Relaxed surfaces of CuAlTeS (Cc)

Miller indices refer to the conventional cell with roughly a = 8.1 Å, b = 8.1 Å, c = 6.9 Å, beta = 124.8°. A slab's termination, or an adsorbate's site, needn't be the most stable one. Unless it was free, the lattice is the bulk crystal's, which may come from another functional.

A (110) slab (6 Al, 6 Cu, 6 S and 6 Te atoms), relaxed in r2SCAN+rVV10 with the first 10 atoms held:
24
Lattice="5.6036 0 0 -2.7117 6.1625 0 0 0 28.755" pbc="T T F"
Te 0.833 0.256 11.561
Cu -0.851 2.095 12.162
Te 0.838 3.936 12.783
Cu -0.511 5.923 13.685
S 3.649 1.491 14.087
Al 2.454 3.317 14.68
S -1.974 5.16 15.287
Al 5.005 0.762 15.754
Te 0.833 2.721 16.593
Cu -0.852 4.561 17.194
Te 1.203 1.557 7.276
Cu 5.071 0.114 8.145
Cu -0.26 2.902 8.833
S 0.816 5.066 9.056
Al 2.339 0.863 9.493
S 3.62 2.649 10.232
Al 2.29 4.454 10.697
Te 3.548 0.245 17.86
Cu 2.095 2.198 18.801
S 3.612 3.915 19.085
Al 2.436 5.769 19.847
Al -0.117 3.398 20.242
S 0.789 1.396 20.475
Te 0.902 5.101 21.796

A (110) slab (8 Al, 8 Cu, 8 S and 8 Te atoms), relaxed in r2SCAN+rVV10 with the first 12 atoms held:
32
Lattice="5.6036 0 0 -2.7117 6.1625 0 0 0 33.7871" pbc="T T F"
Cu -0.511 5.923 13.685
S 3.649 1.491 14.087
Al 2.454 3.317 14.68
S -1.974 5.16 15.287
Al 5.005 0.762 15.754
Te 0.833 2.721 16.593
Cu -0.852 4.561 17.194
Te 3.55 0.239 17.816
Cu 2.2 2.226 18.717
S 3.649 3.956 19.119
Al 2.454 5.783 19.712
S 0.738 1.463 20.319
Te 1.194 1.563 7.243
Cu 5.059 0.135 8.132
Cu -0.278 2.888 8.807
S 0.812 5.065 9.035
Al 2.336 0.864 9.455
S 3.601 2.654 10.21
Al 2.269 4.456 10.696
Te 0.832 0.264 11.521
Cu -0.878 2.077 12.127
Te 0.811 3.921 12.778
Al -0.631 3.213 20.834
Te 0.819 5.198 21.653
Cu 1.839 0.881 22.259
Te 3.52 2.721 22.936
Cu 2.069 4.687 23.864
S 0.701 0.236 24.148
Al -0.474 2.087 24.919
Al -0.129 5.883 25.298
S 0.77 3.878 25.541
Te 3.594 1.419 26.865
